Relaxed structures from a DFT study of these cases:
- RuO4 adsorbed on a full inhibitor layer of trimethoxy(phenyl)silane (bound by SiPh(OMe)3 + H* → SiC8H11O2* + CH4O; 2.1 per nm²) on amorphous SiO2 with 4.1 OH per nm²
- the reaction [C8H10O2Si]H* + RuO4 → [C8H10O2Si]ORuO2(OH)* at a full inhibitor layer of trimethoxy(phenyl)silane (bound by SiPh(OMe)3 + H* → SiC8H11O2* + CH4O; 2.1 per nm²) on amorphous SiO2 with 4.1 OH per nm²
- the reaction O-H* + RuO4 → O-RuO3(OH)* at a full inhibitor layer of trimethoxy(phenyl)silane (bound by SiPh(OMe)3 + H* → SiC8H11O2* + CH4O; 2.1 per nm²) on amorphous SiO2 with 4.1 OH per nm²
- RuO4 adsorbed on a full inhibitor layer of trimethoxy(phenyl)silane (bound by SiPh(OMe)3 + H* → SiC8H11O2* + CH4O; 2.1 per nm²), less one molecule per cell, on amorphous SiO2 with 4.1 OH per nm²
- the reaction [C8H10O2Si]H* + RuO4 → [C8H10O2Si]ORuO2(OH)* at a full inhibitor layer of trimethoxy(phenyl)silane (bound by SiPh(OMe)3 + H* → SiC8H11O2* + CH4O; 2.1 per nm²), less one molecule per cell, on amorphous SiO2 with 4.1 OH per nm²
- the reaction O-H* + RuO4 → O-RuO3(OH)* at a full inhibitor layer of trimethoxy(phenyl)silane (bound by SiPh(OMe)3 + H* → SiC8H11O2* + CH4O; 2.1 per nm²), less one molecule per cell, on amorphous SiO2 with 4.1 OH per nm²

They can include metastable forms and reference structures, such as a clean host or a free molecule. Learned potentials proposed many of the starting structures, and made any amorphous part.

A slab (C24H42O70RuSi32), relaxed in r2SCAN+rVV10 with the first 34 atoms held:
169
Lattice="12.0481 0 0 -0.1842 12.0409 0 0 0 30" pbc="T T F"
H 6.495 8.504 6
H 1.397 2.37 6.221
H 5.891 4.253 6.189
H 11.44 11.547 6.236
O 0.269 11.591 6.618
O 0.771 2.226 6.933
O 8.161 3.645 7.092
H 10.633 4.226 7.212
Si 6.606 3.958 7.436
Si 6.571 8.685 7.449
Si 0.771 0.764 7.654
O 7.192 10.182 7.744
H 2.94 4.14 7.884
Si 9.444 3.98 8.027
O 5.941 2.668 8.148
O 7.549 7.546 8.092
O 5.076 8.57 8.086
O 2.237 0.405 8.21
O 6.488 5.182 8.481
O 9.145 0.083 8.704
O 11.695 0.874 8.784
O 9.067 5.368 8.81
O 3.884 10.753 8.875
O 9.703 2.679 8.951
Si 7.654 6.183 8.968
Si 7.948 10.878 9.001
Si 3.326 0.06 9.346
Si 10.2 1.178 9.301
Si 4.285 9.267 9.312
O 8.806 9.659 9.647
O 2.968 8.441 9.835
O 6.863 11.426 10.101
O 5.329 9.28 10.562
O 2.308 11.819 10.685
Si 3.013 4.292 9.325
O 3.018 5.889 9.446
O 4.47 1.164 9.659
Si 5.36 2.515 9.663
O 4.381 3.746 9.99
O 1.803 3.579 10.136
O 7.329 6.43 10.541
Si 2.845 7.015 10.559
O 6.531 2.628 10.789
O 10.338 1.104 10.906
O 1.39 6.769 11.239
Si 9.206 9.479 11.214
O 10.69 10.01 11.491
O 11.739 3.282 11.554
O 4.131 7.021 11.567
Si 1.31 3.311 11.659
O 9.008 7.967 11.731
Si 7.101 11.475 11.709
O 9.032 3.184 11.756
Si 10.449 2.38 11.912
Si 4.955 8.398 11.907
Si 7.597 2.449 11.995
Si 7.665 7.089 11.975
Si 2.01 0.281 12.143
O 7.907 0.866 12.085
O 8.184 10.36 12.09
O 1.959 1.918 12.218
O 0.334 11.792 12.385
O 6.397 7.982 12.509
O 1.749 4.581 12.607
Si 1.184 6.118 12.717
O 5.847 11.232 12.701
O 3.949 9.239 12.842
Si 11.39 10.609 12.823
O 7.959 6.041 13.167
O 2.771 11.62 13.261
O 10.693 1.869 13.411
O 11.746 6.04 13.364
O 0.146 9.342 13.426
O 7.094 2.836 13.491
O 1.931 7.232 13.645
O 10.3 11.291 13.825
Si 3.355 10.263 13.946
H 5.078 6.134 14.052
Si 1.132 8.474 14.377
Si 5.94 11.263 14.351
Si 10.234 0.737 14.464
Si 8.354 6.246 14.737
H 7.348 9.547 14.704
O 6.146 0.758 14.806
Si 7.298 1.882 14.812
H 3.043 3.603 14.791
H 3.479 5.902 14.799
O 8.708 1.088 14.857
Si 11.33 6.432 14.906
O 9.809 6.933 14.854
O 2.266 9.503 14.878
O 7.223 10.476 14.927
O 4.561 10.661 14.928
C 4.537 6.021 14.995
H 1.415 2.996 15.155
O 7.328 7.307 15.422
O 0.193 7.687 15.433
O 8.467 4.864 15.531
H 4.901 5.13 15.519
C 2.335 3.393 15.593
H 7.735 4.215 15.627
H 10.128 9.284 15.698
O 11.133 0.88 15.787
O 4.7 7.199 15.809
O 11.558 5.192 15.91
O 7.068 2.828 16.097
H 2.755 2.638 16.258
O 2.098 4.608 16.317
Si 6.146 7.319 16.542
O 11.686 10.41 16.454
C 10.449 9.718 16.644
O 1.459 0.393 16.699
Si 11.764 11.995 16.838
H 3.455 0.089 16.993
Si 0.662 4.887 17.034
H 9.66 10.387 17.002
H 10.601 8.918 17.373
H 4.184 9.447 17.417
H 2.253 10.72 17.357
C 2.321 11.81 17.425
O 6.881 0.647 17.458
H 8.1 3.998 17.495
O 6.414 6.025 17.512
H 2.785 6.993 17.536
C 6.24 8.845 17.583
O 4.963 2.644 17.667
O 0.146 3.572 17.854
C 5.136 9.646 17.895
H 10.018 1.909 18.02
Ru 6.557 2.224 17.98
H 8.339 8.518 17.955
H 4.582 5.304 18.194
C 0.864 6.295 18.22
C 7.478 9.139 18.18
O 7.853 3.556 18.329
C 1.994 7.119 18.269
H 1.794 2.453 18.449
H 2.471 0.068 18.48
C 11.213 0.192 18.521
C 5.494 5.772 18.576
C 10.296 1.211 18.802
C 5.263 10.694 18.794
C 1.011 3.082 18.882
C 7.623 10.211 19.043
H 4.405 11.306 19.046
H 5.223 6.696 19.099
H 11.014 5.867 19.151
C 11.897 6.5 19.165
H 5.98 5.103 19.286
C 2.116 8.094 19.253
H 3.007 8.709 19.299
H 1.478 3.902 19.438
H 0.024 10.539 19.352
C 6.504 10.979 19.375
H 8.589 10.449 19.473
H 0.416 2.485 19.571
C 11.387 11.357 19.554
O 6.602 1.98 19.665
C 9.772 1.365 20.081
C -0.038 7.485 20.139
H 6.589 11.767 20.116
C 1.106 8.273 20.191
H 9.078 2.172 20.283
C 10.863 11.505 20.833
H 11.215 7.626 20.863
H 1.213 9.025 20.965
C 10.148 0.492 21.097
H 11.151 10.818 21.621
H 9.74 0.614 22.094

A slab (C24H42O66Si32), relaxed in r2SCAN+rVV10 with the first 34 atoms held:
164
Lattice="12.0481 0 0 -0.1842 12.0409 0 0 0 30" pbc="T T F"
H 6.495 8.504 6
H 1.397 2.37 6.221
H 5.891 4.253 6.189
H 11.44 11.547 6.236
O 0.269 11.591 6.618
O 0.771 2.226 6.933
O 8.161 3.645 7.092
H 10.633 4.226 7.212
Si 6.606 3.958 7.436
Si 6.571 8.685 7.449
Si 0.771 0.764 7.654
O 7.192 10.182 7.744
H 2.94 4.14 7.884
Si 9.444 3.98 8.027
O 5.941 2.668 8.148
O 7.549 7.546 8.092
O 5.076 8.57 8.086
O 2.237 0.405 8.21
O 6.488 5.182 8.481
O 9.145 0.083 8.704
O 11.695 0.874 8.784
O 9.067 5.368 8.81
O 3.884 10.753 8.875
O 9.703 2.679 8.951
Si 7.654 6.183 8.968
Si 7.948 10.878 9.001
Si 3.326 0.06 9.346
Si 10.2 1.178 9.301
Si 4.285 9.267 9.312
O 8.806 9.659 9.647
O 2.968 8.441 9.835
O 6.863 11.426 10.101
O 5.329 9.28 10.562
O 2.308 11.819 10.685
Si 3.01 4.295 9.327
O 3.032 5.891 9.46
O 4.474 1.159 9.657
Si 5.363 2.512 9.668
O 4.37 3.734 9.994
O 1.781 3.611 10.137
O 7.329 6.445 10.529
Si 2.853 7.023 10.565
O 6.522 2.621 10.808
O 10.332 1.094 10.902
O 1.393 6.809 11.237
Si 9.181 9.472 11.217
O 10.663 10.02 11.451
O 11.71 3.265 11.555
O 4.125 7.035 11.585
Si 1.275 3.326 11.652
Si 7.087 11.495 11.706
O 9.025 3.165 11.792
O 9.008 7.966 11.755
Si 10.436 2.349 11.936
Si 4.978 8.393 11.921
Si 7.59 2.431 12.019
Si 7.684 7.052 11.979
Si 1.99 0.309 12.122
O 7.952 0.858 12.052
O 8.139 10.341 12.107
O 1.966 1.947 12.2
O 0.291 11.864 12.313
O 6.409 7.924 12.522
O 1.652 4.606 12.612
Si 1.121 6.152 12.695
Si 11.422 10.62 12.743
O 5.83 11.348 12.712
O 4.001 9.266 12.866
O 8.023 5.91 13.06
O 11.642 6.207 13.245
O 0.312 9.399 13.228
O 2.715 11.624 13.253
O 10.737 1.787 13.411
O 7.058 2.762 13.516
H 5.447 5.22 13.554
H 3.693 5.403 13.723
O 1.894 7.186 13.7
O 10.339 11.201 13.815
Si 3.35 10.293 13.939
H 7.83 10.175 14.234
C 4.612 5.196 14.258
Si 1.13 8.512 14.305
Si 5.922 11.324 14.368
Si 10.277 0.652 14.462
H 0.757 2.639 14.607
O 9.284 4.185 14.609
Si 8.57 5.638 14.562
H 4.554 4.195 14.699
O 8.734 0.97 14.799
Si 11.305 6.534 14.825
O 6.187 0.779 14.943
Si 7.383 1.872 14.871
O 2.278 9.494 14.867
O 7.11 10.344 14.853
O 4.52 10.761 14.934
O 9.712 6.741 14.965
H 2.107 3.632 15.195
O 4.766 6.2 15.268
O 0.011 7.905 15.305
C 1.449 2.792 15.436
H 9.554 3.899 15.5
H 2.041 1.888 15.579
O 7.38 5.784 15.626
O 11.928 5.35 15.709
O 11.153 0.758 15.796
O 7.441 2.719 16.227
H 4.824 8.737 16.282
Si 5.953 6.001 16.357
H 6.747 3.349 16.513
H 9.119 10.445 16.548
O 0.729 3.029 16.641
H 9.861 8.846 16.715
O 11.179 10.391 16.942
O 1.306 0.003 17.025
Si 11.952 4.367 17.005
H 2.911 11.059 17.025
H 3.675 4.337 17.122
C 9.865 9.865 17.102
Si 11.55 11.973 17.077
O 5.753 4.563 17.152
C 5.399 8.645 17.194
O 10.402 3.927 17.309
H 1.422 6.91 17.3
C 5.995 7.422 17.519
H 9.174 1.317 17.62
C 2.016 11.127 17.641
H 9.465 5.753 17.726
H 1.573 10.131 17.727
H 5.119 10.702 17.734
C 4.519 4.243 17.809
H 8.528 4.273 18.034
C 5.561 9.753 18.017
C 9.518 4.724 18.1
H 4.585 3.213 18.156
H 9.58 9.852 18.158
C 1.42 6.414 18.265
C 0.709 5.219 18.433
C 10.978 0.657 18.605
C 9.697 1.221 18.565
H 2.3 11.486 18.635
H 4.355 4.908 18.661
C 6.733 7.331 18.707
H 7.197 6.389 18.985
H 9.844 4.739 19.142
H 2.697 7.888 19.166
C 6.308 9.651 19.184
C 2.136 6.973 19.318
C 6.887 8.435 19.535
C 9.09 1.698 19.72
H 8.098 2.133 19.664
C 0.728 4.602 19.692
C 11.631 0.591 19.843
H 0.195 3.667 19.846
H 6.448 10.519 19.818
H 0.576 0.159 19.907
H 7.467 8.352 20.448
C 2.142 6.349 20.56
C 1.434 5.165 20.748
C 9.757 1.631 20.938
C 11.031 1.078 20.998
H 2.701 6.783 21.382
H 1.436 4.678 21.717
H 9.285 2.01 21.838
H 11.555 1.023 21.946

A slab (C24H42O70RuSi32), relaxed in r2SCAN+rVV10 with the first 34 atoms held:
169
Lattice="12.0481 0 0 -0.1842 12.0409 0 0 0 30" pbc="T T F"
H 6.495 8.504 6
H 1.397 2.37 6.221
H 5.891 4.253 6.189
H 11.44 11.547 6.236
O 0.269 11.591 6.618
O 0.771 2.226 6.933
O 8.161 3.645 7.092
H 10.633 4.226 7.212
Si 6.606 3.958 7.436
Si 6.571 8.685 7.449
Si 0.771 0.764 7.654
O 7.192 10.182 7.744
H 2.94 4.14 7.884
Si 9.444 3.98 8.027
O 5.941 2.668 8.148
O 7.549 7.546 8.092
O 5.076 8.57 8.086
O 2.237 0.405 8.21
O 6.488 5.182 8.481
O 9.145 0.083 8.704
O 11.695 0.874 8.784
O 9.067 5.368 8.81
O 3.884 10.753 8.875
O 9.703 2.679 8.951
Si 7.654 6.183 8.968
Si 7.948 10.878 9.001
Si 3.326 0.06 9.346
Si 10.2 1.178 9.301
Si 4.285 9.267 9.312
O 8.806 9.659 9.647
O 2.968 8.441 9.835
O 6.863 11.426 10.101
O 5.329 9.28 10.562
O 2.308 11.819 10.685
Si 3.014 4.298 9.328
O 3.034 5.893 9.462
O 4.473 1.16 9.658
Si 5.363 2.512 9.667
O 4.375 3.738 9.994
O 1.79 3.613 10.144
O 7.325 6.446 10.528
Si 2.853 7.023 10.569
O 6.525 2.619 10.806
O 10.336 1.099 10.902
O 1.397 6.803 11.246
Si 9.183 9.469 11.215
O 10.671 10.007 11.442
O 11.713 3.278 11.545
O 4.124 7.038 11.59
Si 1.278 3.329 11.657
Si 7.093 11.497 11.705
O 9.027 3.172 11.788
O 9.007 7.964 11.754
Si 10.441 2.361 11.926
Si 4.978 8.396 11.923
O 7.959 0.861 12.05
Si 7.593 2.433 12.016
Si 7.68 7.053 11.978
Si 1.991 0.309 12.123
O 8.144 10.341 12.105
O 1.96 1.945 12.205
O 0.295 11.856 12.311
O 6.409 7.929 12.524
O 1.657 4.602 12.625
Si 1.127 6.149 12.708
Si 11.421 10.614 12.735
O 5.841 11.351 12.718
O 4.005 9.271 12.87
O 8.015 5.911 13.06
O 0.304 9.398 13.241
O 11.653 6.201 13.267
O 2.719 11.628 13.255
O 10.748 1.801 13.4
O 7.061 2.764 13.512
H 5.384 5.272 13.602
O 1.905 7.189 13.705
O 10.32 11.205 13.784
H 3.633 5.355 13.868
Si 3.356 10.299 13.945
H 7.83 10.179 14.212
C 4.591 5.196 14.35
Si 1.135 8.512 14.311
Si 10.284 0.658 14.437
Si 5.934 11.33 14.373
O 9.268 4.216 14.639
Si 8.562 5.671 14.569
H 0.832 2.69 14.746
O 8.749 0.986 14.797
H 4.611 4.188 14.781
Si 11.297 6.538 14.843
Si 7.392 1.884 14.87
O 9.704 6.784 14.939
O 2.279 9.503 14.87
O 7.137 10.362 14.858
O 4.53 10.767 14.936
O 6.203 0.783 14.953
O 0.024 7.9 15.316
O 4.746 6.197 15.362
H 2.148 3.652 15.452
H 9.486 3.913 15.537
C 1.455 2.823 15.633
O 7.376 5.844 15.629
O 11.201 0.732 15.747
O 11.856 5.334 15.737
H 2.019 1.907 15.812
O 7.452 2.731 16.222
H 9.583 9.011 16.23
H 4.899 8.771 16.256
Si 5.973 6.033 16.413
H 6.784 3.383 16.522
O 0.644 3.061 16.776
O 10.969 10.364 16.836
H 1.707 6.716 17.04
Si 11.893 4.431 17.095
C 9.93 9.497 17.147
Si 11.359 11.935 17.098
O 5.839 4.593 17.215
C 5.435 8.689 17.193
H 3.761 4.38 17.317
H 2.681 10.946 17.333
O 0.913 11.974 17.309
H 8.681 0.482 17.451
O 10.368 3.98 17.466
C 6.01 7.467 17.559
H 9.077 10.016 17.609
H 1.258 9.952 17.708
H 5.125 10.75 17.698
C 4.652 4.233 17.933
H 9.43 5.818 17.853
O 10.414 8.437 17.942
C 1.721 10.932 17.85
C 5.559 9.806 18.01
H 8.465 4.34 18.104
C 1.619 6.401 18.075
H 4.733 3.18 18.201
C 9.453 4.784 18.217
C 9.186 0.778 18.366
C 0.713 5.387 18.421
C 10.575 0.624 18.488
H 3.117 7.786 18.749
H 4.556 4.837 18.838
C 6.695 7.387 18.779
H 1.88 11.095 18.919
C 2.419 7.007 19.036
H 7.153 6.453 19.09
C 6.246 9.712 19.216
H 7.369 1.478 19.266
H 9.726 4.791 19.274
C 8.439 1.351 19.388
H 9.388 10.483 19.395
C 6.807 8.499 19.605
C 11.192 1.067 19.662
H 0.22 0.972 19.768
C 0.627 5.01 19.768
Ru 10.663 8.453 19.816
H 6.349 10.582 19.855
H -0.059 4.222 20.065
O 0.212 8.84 20.132
O 9.688 10.01 20.187
C 2.322 6.613 20.366
O 9.756 7.182 20.445
C 9.07 1.782 20.549
H 7.344 8.424 20.542
C 10.447 1.642 20.684
C 1.421 5.619 20.733
H 2.939 7.092 21.118
H 8.491 2.233 21.346
H 10.939 1.979 21.589
H 1.337 5.319 21.771

A slab (C16H32O68RuSi31), relaxed in r2SCAN+rVV10 with the first 34 atoms held:
148
Lattice="12.0481 0 0 -0.1842 12.0409 0 0 0 27.5" pbc="T T F"
H 6.495 8.504 6
H 1.397 2.37 6.221
H 5.891 4.253 6.189
H 11.44 11.547 6.235
O 0.269 11.591 6.618
O 0.771 2.226 6.933
O 8.161 3.645 7.092
H 10.633 4.226 7.212
Si 6.606 3.958 7.436
Si 6.571 8.685 7.449
Si 0.771 0.764 7.654
O 7.192 10.182 7.743
H 2.94 4.14 7.884
Si 9.444 3.98 8.027
O 5.941 2.668 8.148
O 7.549 7.546 8.092
O 5.076 8.57 8.086
O 2.237 0.405 8.21
O 6.488 5.182 8.481
O 9.145 0.083 8.704
O 11.695 0.874 8.784
O 9.067 5.368 8.81
O 3.884 10.753 8.875
O 9.703 2.679 8.951
Si 7.654 6.183 8.968
Si 7.948 10.878 9
Si 3.326 0.06 9.347
Si 10.2 1.178 9.301
Si 4.285 9.267 9.312
O 8.806 9.659 9.647
O 2.968 8.441 9.835
O 6.863 11.426 10.101
O 5.329 9.28 10.562
O 2.308 11.819 10.685
Si 3.02 4.299 9.329
O 3.042 5.894 9.458
O 4.471 1.162 9.658
Si 5.367 2.51 9.669
O 4.381 3.738 9.996
O 1.799 3.621 10.155
O 7.314 6.455 10.52
Si 2.863 7.023 10.567
O 6.522 2.61 10.814
O 10.34 1.095 10.903
O 1.408 6.793 11.248
Si 9.19 9.473 11.212
O 10.675 10.019 11.44
O 11.71 3.275 11.532
O 4.131 7.037 11.59
Si 1.271 3.325 11.659
O 9.019 7.963 11.736
Si 7.097 11.485 11.71
O 9.027 3.168 11.779
Si 10.439 2.358 11.926
Si 4.98 8.398 11.926
Si 7.6 2.42 12.018
Si 7.682 7.07 11.962
Si 1.998 0.304 12.126
O 7.966 0.85 12.054
O 8.153 10.338 12.102
O 1.957 1.944 12.213
O 0.306 11.848 12.328
O 6.414 7.939 12.52
O 1.633 4.592 12.647
Si 1.131 6.15 12.71
Si 11.408 10.623 12.743
O 5.853 11.334 12.731
O 3.991 9.268 12.863
O 8.024 5.918 13.028
H 5.567 4.921 13.304
O 11.653 6.215 13.265
O 0.264 9.385 13.261
O 2.734 11.637 13.26
O 10.746 1.823 13.409
H 3.798 4.886 13.417
O 7.085 2.749 13.518
O 1.901 7.189 13.712
O 10.311 11.229 13.783
Si 3.368 10.299 13.948
C 4.72 4.855 13.989
Si 1.135 8.516 14.306
Si 5.948 11.307 14.39
Si 10.315 0.674 14.465
H 4.777 3.9 14.524
H 7.965 10.308 14.458
Si 8.538 5.725 14.55
O 9.216 4.264 14.661
O 8.778 0.999 14.847
Si 11.277 6.554 14.827
O 6.221 0.771 14.946
Si 7.406 1.873 14.882
O 4.717 5.958 14.897
O 9.696 6.826 14.918
O 2.264 9.52 14.861
O 7.111 10.317 14.902
O 4.54 10.748 14.94
H 2.092 2.085 15.039
H 2.247 3.83 15.319
O 0.037 7.893 15.339
H 9.417 3.961 15.565
O 7.334 5.981 15.577
O 11.818 5.353 15.745
O 11.274 0.669 15.758
C 1.99 2.874 15.783
H 11.777 1.487 15.958
Si 5.806 6.054 16.097
O 9.813 9.761 16.127
O 7.416 2.751 16.223
O 0.632 2.877 16.243
H 6.738 3.412 16.469
H 2.665 2.676 16.617
H 3.358 7.6 16.614
Si 11.924 4.198 16.857
O 5.715 4.691 17.034
C 5.469 7.598 17.031
O 10.397 3.708 17.149
C 4.171 8.113 17.116
H 3.696 4.782 17.576
H 7.524 7.919 17.585
Ru 10.492 9.335 17.6
H 0.844 6.88 17.687
C 6.508 8.296 17.659
O 0.074 9.757 17.66
O 10.33 7.674 17.842
C 3.916 9.292 17.805
H 2.909 9.693 17.832
H 10.441 1.818 18.024
C 4.669 4.502 17.987
H 8.931 2.735 18.178
C 10.014 2.809 18.199
H 4.648 3.447 18.261
C 0.826 4.816 18.312
C 1.164 6.17 18.442
C 6.257 9.473 18.351
C 4.96 9.97 18.423
H 7.073 10.011 18.818
O 9.668 10.143 18.827
H 4.858 5.103 18.878
H 4.766 10.899 18.948
H 1.055 2.861 19.201
H 10.346 3.199 19.164
C 1.281 3.92 19.29
C 1.927 6.613 19.516
H 2.206 7.658 19.586
C 2.035 4.363 20.369
C 2.355 5.712 20.483
H 2.378 3.658 21.117
H 2.953 6.058 21.319

A slab (C16H32O68RuSi31), relaxed in r2SCAN+rVV10 with the first 34 atoms held:
148
Lattice="12.0481 0 0 -0.1842 12.0409 0 0 0 27.5" pbc="T T F"
H 6.495 8.504 6
H 1.397 2.37 6.221
H 5.891 4.253 6.189
H 11.44 11.547 6.235
O 0.269 11.591 6.618
O 0.771 2.226 6.933
O 8.161 3.645 7.092
H 10.633 4.226 7.212
Si 6.606 3.958 7.436
Si 6.571 8.685 7.449
Si 0.771 0.764 7.654
O 7.192 10.182 7.743
H 2.94 4.14 7.884
Si 9.444 3.98 8.027
O 5.941 2.668 8.148
O 7.549 7.546 8.092
O 5.076 8.57 8.086
O 2.237 0.405 8.21
O 6.488 5.182 8.481
O 9.145 0.083 8.704
O 11.695 0.874 8.784
O 9.067 5.368 8.81
O 3.884 10.753 8.875
O 9.703 2.679 8.951
Si 7.654 6.183 8.968
Si 7.948 10.878 9
Si 3.326 0.06 9.347
Si 10.2 1.178 9.301
Si 4.285 9.267 9.312
O 8.806 9.659 9.647
O 2.968 8.441 9.835
O 6.863 11.426 10.101
O 5.329 9.28 10.562
O 2.308 11.819 10.685
Si 3.018 4.295 9.329
O 3.04 5.891 9.456
O 4.472 1.16 9.657
Si 5.367 2.509 9.669
O 4.38 3.736 9.997
O 1.797 3.612 10.151
O 7.308 6.46 10.517
Si 2.865 7.021 10.565
O 6.523 2.603 10.816
O 10.335 1.089 10.902
O 1.411 6.796 11.245
Si 9.185 9.472 11.214
O 11.707 3.263 11.533
O 10.66 10.035 11.466
O 4.138 7.032 11.579
Si 1.27 3.32 11.656
O 9.014 7.962 11.739
Si 7.089 11.486 11.708
O 9.022 3.16 11.787
Si 10.435 2.35 11.926
Si 4.977 8.396 11.924
Si 7.595 2.414 12.025
Si 7.675 7.068 11.961
Si 2.004 0.302 12.131
O 7.966 0.843 12.062
O 8.143 10.334 12.108
O 1.958 1.941 12.214
O 0.311 11.843 12.34
O 6.417 7.952 12.52
O 1.628 4.592 12.633
Si 1.13 6.15 12.705
O 5.839 11.333 12.72
Si 11.421 10.614 12.764
O 3.986 9.261 12.86
O 7.997 5.908 13.02
H 5.58 4.86 13.139
O 11.649 6.225 13.243
H 3.812 4.827 13.264
O 0.275 9.37 13.256
O 2.741 11.63 13.262
O 10.741 1.801 13.403
O 7.069 2.734 13.522
O 1.909 7.18 13.709
C 4.737 4.818 13.831
O 10.363 11.211 13.863
Si 3.369 10.289 13.951
H 7.837 10.13 14.173
Si 1.139 8.498 14.314
H 4.798 3.884 14.4
Si 5.951 11.293 14.379
Si 10.306 0.682 14.482
Si 8.516 5.741 14.547
O 9.16 4.271 14.67
O 4.741 5.954 14.695
Si 11.261 6.555 14.808
O 7.164 10.329 14.834
O 8.786 1.035 14.873
Si 7.393 1.876 14.896
O 9.68 6.844 14.872
O 2.261 9.515 14.862
O 4.55 10.727 14.94
O 6.234 0.745 14.957
H 0.802 2.626 15.15
H 2.195 3.729 15.231
O 0.037 7.875 15.333
H 9.474 3.975 15.548
O 7.314 6.057 15.567
O 11.745 5.308 15.691
O 11.253 0.817 15.79
C 1.618 2.981 15.781
H 11.778 0.047 16.034
H 2.264 2.138 16.029
Si 5.745 6.068 15.964
O 7.366 2.748 16.236
H 6.706 3.445 16.433
H 3.161 7.193 16.779
H 3.536 4.598 16.918
O 5.625 4.685 16.869
C 5.281 7.585 16.891
O 11.794 10.316 16.93
O 1.129 3.541 17.007
O 10.433 3.597 17.042
Si 11.834 4.45 17.063
H 7.294 8.313 17.122
C 3.933 7.858 17.157
C 6.248 8.488 17.348
O 9.109 10.852 17.272
O 10.006 8.258 17.416
C 4.407 4.308 17.509
H 4.402 3.224 17.625
H 9.263 2.049 17.683
Ru 10.382 9.862 17.751
C 3.561 8.989 17.871
C 10.112 2.624 18.045
H 2.512 9.192 18.053
C 5.877 9.626 18.053
H 10.96 1.958 18.211
C 4.535 9.873 18.321
H 6.634 10.333 18.375
H 4.344 4.775 18.495
C 11.917 5.549 18.543
H 2.015 5.704 18.568
H 9.776 5.654 18.785
H 4.248 10.766 18.863
H 9.844 3.123 18.979
C 1.088 6.053 19.009
C 10.737 6.016 19.136
O 10.622 10.012 19.412
C 1.132 6.998 20.029
C 10.776 6.956 20.162
H 2.087 7.381 20.368
H 9.855 7.307 20.612
C -0.049 7.449 20.606
H -0.019 8.188 21.397

A slab (C16H32O68RuSi31), relaxed in r2SCAN+rVV10 with the first 34 atoms held:
148
Lattice="12.0481 0 0 -0.1842 12.0409 0 0 0 27.5" pbc="T T F"
H 6.495 8.504 6
H 1.397 2.37 6.221
H 5.891 4.253 6.189
H 11.44 11.547 6.235
O 0.269 11.591 6.618
O 0.771 2.226 6.933
O 8.161 3.645 7.092
H 10.633 4.226 7.212
Si 6.606 3.958 7.436
Si 6.571 8.685 7.449
Si 0.771 0.764 7.654
O 7.192 10.182 7.743
H 2.94 4.14 7.884
Si 9.444 3.98 8.027
O 5.941 2.668 8.148
O 7.549 7.546 8.092
O 5.076 8.57 8.086
O 2.237 0.405 8.21
O 6.488 5.182 8.481
O 9.145 0.083 8.704
O 11.695 0.874 8.784
O 9.067 5.368 8.81
O 3.884 10.753 8.875
O 9.703 2.679 8.951
Si 7.654 6.183 8.968
Si 7.948 10.878 9
Si 3.326 0.06 9.347
Si 10.2 1.178 9.301
Si 4.285 9.267 9.312
O 8.806 9.659 9.647
O 2.968 8.441 9.835
O 6.863 11.426 10.101
O 5.329 9.28 10.562
O 2.308 11.819 10.685
Si 3.018 4.298 9.328
O 3.044 5.894 9.455
O 4.471 1.161 9.658
Si 5.365 2.51 9.667
O 4.377 3.736 9.996
O 1.794 3.619 10.149
O 7.316 6.451 10.522
Si 2.863 7.021 10.564
O 6.523 2.617 10.808
O 10.337 1.097 10.903
O 1.404 6.792 11.238
Si 9.187 9.472 11.213
O 10.677 10.005 11.444
O 11.707 3.277 11.532
O 4.128 7.036 11.589
Si 1.269 3.323 11.653
O 9.015 7.962 11.739
Si 7.096 11.487 11.711
O 9.024 3.169 11.782
Si 10.437 2.36 11.927
Si 4.981 8.396 11.924
Si 7.594 2.427 12.016
Si 7.682 7.064 11.967
Si 1.991 0.302 12.124
O 7.958 0.856 12.053
O 8.155 10.342 12.1
O 1.951 1.942 12.211
O 0.298 11.844 12.318
O 6.411 7.93 12.521
O 1.637 4.592 12.637
Si 1.128 6.149 12.698
Si 11.407 10.617 12.744
O 5.852 11.337 12.733
O 3.995 9.268 12.862
O 8.028 5.914 13.034
O 11.65 6.213 13.25
O 0.264 9.39 13.282
O 2.717 11.626 13.26
O 10.749 1.822 13.409
H 5.444 5.057 13.427
O 7.068 2.764 13.512
H 3.689 5.059 13.664
O 1.899 7.185 13.701
O 10.306 11.23 13.777
Si 3.362 10.293 13.945
C 4.646 4.996 14.169
Si 1.135 8.505 14.316
Si 5.935 11.317 14.393
Si 10.298 0.674 14.455
Si 8.56 5.685 14.544
O 9.253 4.228 14.623
H 7.969 10.351 14.568
H 4.717 4.028 14.679
O 8.756 0.993 14.82
Si 11.29 6.53 14.822
O 6.203 0.785 14.942
Si 7.391 1.882 14.872
H 2.086 3.433 14.935
O 9.709 6.787 14.937
O 2.277 9.496 14.867
O 7.077 10.315 14.924
O 4.524 10.762 14.938
O 4.732 6.079 15.097
O 0.04 7.869 15.343
H 2.173 1.748 15.496
H 9.456 3.927 15.528
O 7.37 5.889 15.591
O 11.849 5.31 15.708
O 11.229 0.66 15.771
C 1.973 2.775 15.798
H 11.735 1.472 15.99
O 9.752 9.895 16.142
O 7.429 2.752 16.216
Si 5.899 6.078 16.225
O 0.63 2.831 16.297
H 6.764 3.414 16.491
H 2.68 3.065 16.579
H 3.719 8.025 16.671
Si 11.948 4.19 16.858
O 5.78 4.704 17.14
O 0.281 10.216 17.122
O 10.412 3.729 17.162
C 5.77 7.63 17.196
C 4.583 8.369 17.229
Ru 10.72 9.911 17.513
H 0.826 6.901 17.59
H 3.784 4.918 17.735
H 7.823 7.571 17.862
C 6.885 8.118 17.891
C 4.51 9.565 17.932
H 3.592 10.142 17.917
H 10.515 1.857 18.08
H 8.954 2.693 18.14
C 4.739 4.529 18.1
C 10.03 2.827 18.21
H 4.635 3.462 18.299
C 0.854 4.86 18.287
O 10.613 8.405 18.266
C 1.162 6.225 18.368
C 6.812 9.31 18.599
C 5.624 10.035 18.617
O 10.171 11.088 18.585
H 4.992 5.044 19.029
H 7.681 9.683 19.129
H 10.294 3.249 19.182
H 5.573 10.975 19.155
H 1.115 2.946 19.252
C 1.322 4.011 19.299
C 1.91 6.725 19.427
H 2.154 7.78 19.465
C 2.063 4.511 20.363
C 2.356 5.869 20.427
H 2.416 3.842 21.139
H 2.941 6.258 21.252
